Relaxed surfaces of CaCdO2 (R-3m)

Miller indices refer to the conventional cell with roughly a = 3.4 Å, c = 16.4 Å. A slab's termination, or an adsorbate's site, needn't be the most stable one. Unless it was free, the lattice is the bulk crystal's, which may come from another functional.

A (10-14) slab (4 Ca, 4 Cd and 8 O atoms), relaxed in r2SCAN:
16
Lattice="3.3817 0 0 0 6.6493 0 0 0 22.1459" pbc="T T F"
O 0 3.256 7.517
Ca 1.691 4.928 7.502
O 0 6.606 7.53
Cd 1.691 1.619 7.563
O 1.691 4.991 9.836
Ca 0 0.004 9.88
O 1.691 1.664 9.921
Cd 0 3.326 9.885
O 0 0.055 12.225
Ca 1.691 1.716 12.266
O 0 3.378 12.31
Cd 1.691 5.043 12.261
Cd 0 0.101 14.583
O 1.691 1.763 14.616
Ca 0 3.441 14.644
O 1.691 5.113 14.629

A (10-14) slab with H added as an adsorbate (8 Ca, 8 Cd, 1 H and 16 O atoms, net moment 0.8 μB), relaxed in r2SCAN with the first 16 atoms held:
33
Lattice="-6.7633 0 0 -3.3817 -6.6493 0 0 0 22.1459" pbc="T T F"
Cd -8.454 -5.031 6.313
Cd -5.072 -5.031 6.313
O -6.763 -3.393 6.267
O -3.382 -3.393 6.267
Ca -5.072 -1.721 6.252
Ca -1.691 -1.721 6.252
O -6.763 -0.043 6.28
O -3.382 -0.043 6.28
Ca -6.763 -6.645 8.63
Ca -3.382 -6.645 8.63
Cd -6.763 -3.324 8.635
Cd -3.382 -3.324 8.635
O -5.072 -1.658 8.586
O -1.691 -1.658 8.586
O -8.454 -4.985 8.671
O -5.072 -4.985 8.671
Cd -1.691 -1.619 10.909
O -6.738 -6.614 11.011
O -3.405 -6.614 11.012
Ca -8.453 -4.933 11.024
Ca -5.071 -4.939 11.029
Cd -5.072 -1.62 11.03
O -6.793 -3.255 11.111
O -3.351 -3.257 11.111
O -8.45 -4.841 13.35
Cd -10.071 -6.525 13.392
Cd -6.83 -6.524 13.384
O -5.074 -4.917 13.374
O -5.068 -1.57 13.375
Ca -6.72 -3.277 13.46
Ca -3.422 -3.284 13.46
O -1.693 -1.668 13.958
H -1.686 -1.357 14.878

A (10-14) slab (8 Ca, 8 Cd and 16 O atoms), relaxed in r2SCAN with the first 16 atoms held:
32
Lattice="-6.7633 0 0 -3.3817 -6.6493 0 0 0 22.1459" pbc="T T F"
Cd -8.454 -5.031 6.313
Cd -5.072 -5.031 6.313
O -6.763 -3.393 6.267
O -3.382 -3.393 6.267
Ca -5.072 -1.721 6.252
Ca -1.691 -1.721 6.252
O -6.763 -0.043 6.28
O -3.382 -0.043 6.28
Ca -6.763 -6.645 8.63
Ca -3.382 -6.645 8.63
Cd -6.763 -3.324 8.635
Cd -3.382 -3.324 8.635
O -5.072 -1.658 8.586
O -1.691 -1.658 8.586
O -8.454 -4.985 8.671
O -5.072 -4.985 8.671
O -6.763 -6.594 10.973
O -3.382 -6.594 10.973
Ca -8.454 -4.933 11.017
Ca -5.073 -4.932 11.017
Cd -5.072 -1.61 11.009
Cd -1.691 -1.608 11.011
O -6.764 -3.272 11.058
O -3.381 -3.272 11.058
Cd -6.764 -6.548 13.328
Cd -3.381 -6.548 13.328
O -8.454 -4.884 13.367
O -5.073 -4.887 13.367
Ca -6.763 -3.207 13.397
Ca -3.382 -3.207 13.397
O -5.073 -1.538 13.38
O -1.691 -1.539 13.379
